Relaxed surfaces of BiOI (P4/nmm)

Miller indices refer to the conventional cell with roughly a = 4.0 Å, c = 9.1 Å. A slab's termination, or an adsorbate's site, needn't be the most stable one. Unless it was free, the lattice is the bulk crystal's, which may come from another functional.

A (001) slab (4 Bi, 4 I and 4 O atoms), relaxed in r2SCAN+rVV10:
12
Lattice="3.9906 0 0 0 3.9906 0 0 0 29.8184" pbc="T T F"
I 2.993 2.993 7.214
Bi 0.998 0.998 9.069
O 2.993 0.998 10.288
O 0.998 2.993 10.288
Bi 2.993 2.993 11.508
I 0.998 0.998 13.347
I 2.993 2.993 16.471
Bi 0.998 0.998 18.311
O 2.993 0.998 19.53
O 0.998 2.993 19.53
Bi 2.993 2.993 20.75
I 0.998 0.998 22.604

A (001) slab (6 Bi, 6 I and 6 O atoms), relaxed in r2SCAN+rVV10 with the first 6 atoms held:
18
Lattice="3.9906 0 0 0 3.9906 0 0 0 39.0586" pbc="T T F"
I 2.993 2.993 16.47
Bi 0.998 0.998 18.311
O 2.993 0.998 19.529
O 0.998 2.993 19.529
Bi 2.993 2.993 20.747
I 0.998 0.998 22.588
I 2.993 2.993 7.214
Bi 0.998 0.998 9.069
O 2.993 0.998 10.288
O 0.998 2.993 10.288
Bi 2.993 2.993 11.508
I 0.998 0.998 13.347
I 2.993 2.993 25.711
Bi 0.998 0.998 27.551
O 2.993 0.998 28.771
O 0.998 2.993 28.771
Bi 2.993 2.993 29.99
I 0.998 0.998 31.845
